Relaxed point defects in TiGePt (F-43m)

Each is one defect in a periodic cell, named by the atoms that it adds and removes. Nearby atoms may have rearranged, and its site needn't be the most stable one. Unless it was free, the lattice is the bulk crystal's, which may come from another functional.

One Ti vacancy (Ge36Pt36Ti35, charge -4), relaxed in r2SCAN:
107
Lattice="0 -5.9472 11.8944 11.8944 0 5.9472 -5.9472 11.8944 0" pbc="T T T"
Pt -1.482 4.471 1.482
Pt 1.562 1.563 1.558
Ge 0.003 0 2.857
Ti 2.963 -0.002 2.957
Ge 5.944 0.003 2.972
Ti 0.003 2.958 2.955
Ge 2.996 2.996 2.994
Ti -2.971 5.946 2.971
Ge 0.001 5.941 2.974
Ti 2.978 5.951 2.978
Ge -2.977 8.922 2.971
Ti 0.001 8.923 2.974
Pt 1.487 -1.483 4.467
Pt -1.481 1.485 4.463
Pt 4.472 1.496 4.47
Pt 1.494 4.471 4.471
Pt -1.485 7.433 4.462
Pt 4.462 7.431 4.465
Pt 1.478 10.412 4.464
Ti 0.006 -0.002 5.925
Ge 2.98 0.001 5.937
Ti 5.966 -0.001 5.947
Ge 9.032 0.003 5.946
Ti -2.967 2.97 5.941
Ge 0.007 2.969 5.936
Ti 2.982 2.975 5.948
Ge 5.957 2.985 5.948
Ti 8.937 2.964 5.946
Ti 0.002 5.946 5.947
Ti -2.976 8.919 5.948
Ge 0.005 8.921 5.948
Ti 2.99 8.938 5.949
Ge 5.946 9.033 5.95
Ge -2.974 5.945 5.952
Ge 2.977 5.957 5.954
Ti 5.949 5.968 5.951
Pt 4.461 -1.487 7.435
Pt 1.493 1.488 7.431
Pt 7.425 1.488 7.431
Pt -1.477 4.453 7.423
Pt 4.46 4.463 7.44
Pt -4.464 7.431 7.424
Pt 1.476 7.424 7.442
Pt 7.431 7.426 7.434
Pt 4.387 10.334 7.508
Ti 0 -2.988 8.931
Ge 2.967 -2.978 8.92
Ge 0.001 -0.01 8.907
Ti 2.975 -0.005 8.92
Ge 5.95 0.001 8.917
Ti 8.938 0.002 8.903
Ge -2.954 2.951 8.898
Ti 0.002 2.966 8.918
Ge 2.971 2.974 8.92
Ti 5.954 2.974 8.92
Ge 8.924 2.973 8.914
Ti -2.991 5.945 8.936
Ge -0.013 5.938 8.924
Ti 2.972 5.945 8.928
Ge 5.945 5.955 8.927
Ti -0.005 8.915 8.924
Ge 2.95 8.9 8.942
Ti 5.949 8.936 8.909
Pt -4.389 4.385 10.334
Pt 1.485 -1.475 10.406
Pt 7.42 -1.489 10.413
Pt -1.477 1.476 10.397
Pt 4.458 1.491 10.404
Pt 1.484 4.455 10.407
Pt 7.435 4.46 10.407
Pt -1.484 7.43 10.409
Pt 4.451 7.425 10.418
Ge 0 -3.084 11.889
Ti 2.957 -2.99 11.892
Ge 5.93 -2.973 11.894
Ti 8.918 -2.975 11.894
Ge 11.89 -2.974 11.891
Ge -2.974 0.002 11.89
Ti 0.001 -0.018 11.894
Ge 2.97 -0.004 11.893
Ti 5.945 0.003 11.891
Ge 8.919 -0.001 11.877
Ti -2.989 2.984 11.895
Ge -0.01 2.965 11.892
Ti 2.973 2.973 11.899
Ge 5.945 2.977 11.897
Ge -3.09 5.944 11.893
Ti -0.021 5.943 11.895
Ge 2.96 5.944 11.903
Ti 5.948 5.947 11.911
Pt 7.419 -4.453 13.372
Pt 4.467 -1.472 13.383
Pt 10.402 -1.477 13.365
Pt 1.488 1.487 13.382
Pt 7.438 1.481 13.366
Pt -1.479 4.461 13.378
Pt 4.459 4.463 13.372
Ge 8.897 -2.95 14.843
Ti 5.948 -2.97 14.869
Ge 5.947 0.016 14.866
Ti 8.923 0 14.863
Ge 2.972 2.979 14.871
Ti 5.946 2.99 14.883
Ti 2.985 5.948 14.882
Ge 5.942 5.946 14.979
Pt 10.333 -4.382 16.279
Pt 7.426 -1.471 16.348

Pt in place of one Ge atom (Ge35Pt37Ti36, charge -4), relaxed in r2SCAN:
108
Lattice="0 -5.9472 11.8944 11.8944 0 5.9472 -5.9472 11.8944 0" pbc="T T T"
Pt 1.371 1.38 1.376
Pt -1.478 4.476 1.479
Ge -0.003 -0.009 2.963
Ti 2.973 0.131 2.973
Ti 0.133 2.981 2.97
Pt 2.978 2.973 2.971
Ti 2.971 5.815 2.965
Ti -2.96 5.956 2.969
Ge -0.011 5.963 2.983
Ti -0.002 8.916 2.967
Ge -2.984 8.964 2.968
Ge 0.004 11.88 2.985
Pt 1.479 -1.478 4.471
Pt -1.465 1.489 4.466
Pt 4.467 7.414 4.458
Pt -1.516 7.466 4.463
Pt 1.506 10.372 4.455
Pt 4.572 1.373 4.573
Pt 1.378 4.575 4.566
Ti 2.977 2.976 5.815
Ti 0.014 0.01 5.944
Ge 8.921 -0.016 5.943
Ti -2.95 2.982 5.939
Ti 8.927 2.98 5.944
Ti 5.943 5.933 5.936
Ti 2.979 8.89 5.946
Ge 5.943 8.9 5.94
Ge -0.003 -2.97 5.952
Ti 5.997 -0.051 5.997
Ge 2.984 -0.007 5.96
Ge -0.002 2.991 5.958
Ge 5.961 2.961 5.952
Ge 2.964 5.948 5.955
Ge -2.983 5.961 5.957
Ti -0.046 5.997 5.992
Ti -2.984 8.937 5.967
Ge -0.004 8.919 5.962
Pt 1.481 1.486 7.428
Pt 4.47 4.468 7.427
Pt -4.471 7.437 7.446
Pt 7.437 7.435 7.433
Pt 4.451 10.376 7.435
Pt 4.456 -1.506 7.47
Pt 7.471 1.491 7.453
Pt -1.505 4.469 7.46
Pt 1.488 7.444 7.464
Ti -0.008 -2.968 8.933
Ge -0.001 0.002 8.919
Ti 2.969 0.002 8.925
Ge 5.962 0.003 8.921
Ti 8.953 -0.001 8.924
Ge -2.968 2.967 8.926
Ti 0.003 2.972 8.919
Ge 2.968 2.982 8.878
Ti 5.969 2.984 8.904
Ge 8.97 2.985 8.923
Ti 2.981 5.939 8.921
Ge 5.951 5.948 8.916
Ti -2.981 5.954 8.943
Ge -0.007 5.951 8.94
Ge 2.986 8.907 8.933
Ti 5.956 8.92 8.927
Ge 2.961 -2.978 8.97
Ti 5.948 -2.978 8.95
Pt 1.474 -1.477 10.416
Pt 7.466 -1.487 10.397
Pt -1.485 1.486 10.409
Pt 4.463 1.518 10.376
Pt -4.468 4.435 10.389
Pt 1.486 4.46 10.407
Pt 7.447 4.473 10.405
Pt -1.488 7.429 10.429
Pt 4.471 7.424 10.418
Ti 5.995 0.048 11.842
Ge -0.018 -2.983 11.883
Ge 5.955 -2.964 11.891
Ti 8.922 -2.98 11.902
Ti 0.008 -0.006 11.901
Ge 2.983 0.011 11.877
Ge 8.94 0.007 11.89
Ti -2.971 2.975 11.896
Ge -0.003 2.974 11.893
Ti 2.969 2.962 11.885
Ge 5.956 2.983 11.88
Ge -2.993 5.936 11.891
Ge 2.968 5.942 11.892
Ti 5.953 5.942 11.899
Ti -0.009 5.951 11.908
Ti 2.968 -2.97 12.029
Pt 4.569 -1.372 13.266
Pt 7.425 -4.469 13.374
Pt 10.406 -1.484 13.383
Pt 1.48 1.48 13.367
Pt 7.46 1.508 13.373
Pt 4.457 4.45 13.37
Pt -1.484 4.467 13.373
Ge 5.959 0.002 14.85
Ti 5.813 -2.974 14.867
Ge 8.876 -2.969 14.858
Ti 8.92 -0.002 14.87
Ge 2.977 2.924 14.856
Ti 5.94 2.952 14.86
Ti 2.958 5.928 14.857
Ge 5.932 5.937 14.859
Pt 10.377 -4.461 16.325
Pt 7.429 -1.479 16.356
Ge 8.919 0 17.839
Ti 5.898 5.901 17.794

Pt in place of one Ge atom (Ge35Pt37Ti36, charge -3, atomic moments summing to 0.8 μB), relaxed in r2SCAN:
108
Lattice="0 -5.9472 11.8944 11.8944 0 5.9472 -5.9472 11.8944 0" pbc="T T T"
Pt 1.375 1.385 1.378
Pt -1.479 4.472 1.48
Ge -0.009 -0.01 2.96
Ti 2.979 0.116 2.954
Ti 0.103 2.968 2.979
Pt 2.919 2.981 2.958
Ti 2.99 5.833 2.989
Ti -2.961 5.954 2.969
Ge -0.011 5.961 2.98
Ti 0 8.914 2.964
Ge -2.981 8.959 2.963
Pt 1.486 -1.472 4.46
Pt 4.574 1.398 4.547
Pt -1.474 1.486 4.465
Pt 4.468 7.419 4.462
Pt -1.513 7.465 4.459
Pt 1.5 10.382 4.452
Pt 1.383 4.567 4.561
Ti 2.981 2.99 5.834
Ge 0.003 -2.966 5.946
Ti 0.015 0.012 5.941
Ge 2.978 0.003 5.948
Ge 8.919 -0.012 5.94
Ti -2.955 2.98 5.941
Ti 8.93 2.978 5.944
Ti 5.948 5.938 5.939
Ti 2.977 8.898 5.944
Ge 5.947 8.906 5.942
Ti 5.982 -0.031 5.975
Ge -0.007 2.988 5.958
Ge 5.965 2.976 5.952
Ge -2.982 5.959 5.952
Ti -0.045 5.994 5.985
Ge 2.964 5.953 5.959
Ti -2.981 8.938 5.957
Ge -0.004 8.924 5.955
Pt 1.487 1.49 7.425
Pt 7.461 1.492 7.445
Pt 4.469 4.469 7.427
Pt -4.466 7.44 7.44
Pt 7.438 7.436 7.432
Pt 4.448 10.38 7.432
Pt 4.457 -1.494 7.454
Pt -1.503 4.468 7.456
Pt 1.487 7.447 7.459
Ti -0.001 -2.968 8.93
Ti 5.947 -2.974 8.938
Ge 0.008 0.002 8.919
Ti 2.973 0.003 8.924
Ge 5.959 0.004 8.918
Ti 8.944 0 8.921
Ge -2.966 2.966 8.924
Ti 0.006 2.972 8.918
Ge 2.971 2.98 8.885
Ti 5.964 2.982 8.91
Ge 8.958 2.983 8.92
Ge -0.003 5.949 8.934
Ti 2.981 5.943 8.921
Ge 5.952 5.949 8.916
Ti -2.978 5.953 8.936
Ge 2.984 8.91 8.931
Ti 5.956 8.923 8.923
Ge 2.967 -2.974 8.956
Pt 1.485 -1.482 10.417
Pt 7.459 -1.486 10.397
Pt -1.479 1.485 10.408
Pt 4.463 1.509 10.384
Pt -4.464 4.437 10.387
Pt 1.49 4.458 10.406
Pt 7.444 4.47 10.404
Pt -1.484 7.428 10.42
Pt 4.472 7.429 10.415
Ge -0.015 -2.979 11.88
Ge 5.964 -2.971 11.884
Ti 8.928 -2.976 11.898
Ge -2.971 0.001 11.892
Ti 0.012 -0.008 11.901
Ge 2.984 0.001 11.886
Ti 5.984 0.036 11.856
Ge 8.936 0.004 11.891
Ti -2.968 2.973 11.893
Ge 0.005 2.969 11.895
Ti 2.974 2.961 11.89
Ge 5.956 2.98 11.883
Ge -2.99 5.933 11.884
Ti -0.001 5.949 11.9
Ge 2.974 5.942 11.89
Ti 5.955 5.944 11.897
Ti 2.986 -2.993 12.006
Pt 4.571 -1.398 13.289
Pt 7.435 -4.466 13.372
Pt 10.414 -1.482 13.38
Pt 1.49 1.475 13.375
Pt 7.456 1.503 13.375
Pt -1.482 4.467 13.368
Pt 4.461 4.452 13.372
Ti 5.871 -2.971 14.86
Ge 8.894 -2.966 14.855
Ge 5.966 0.006 14.859
Ti 8.927 0 14.868
Ge 2.979 2.934 14.858
Ti 5.944 2.956 14.862
Ge 0.011 5.933 14.863
Ti 2.966 5.932 14.856
Ge 5.939 5.94 14.857
Pt 10.382 -4.46 16.325
Pt 7.437 -1.479 16.353
Ti 5.9 5.904 17.794
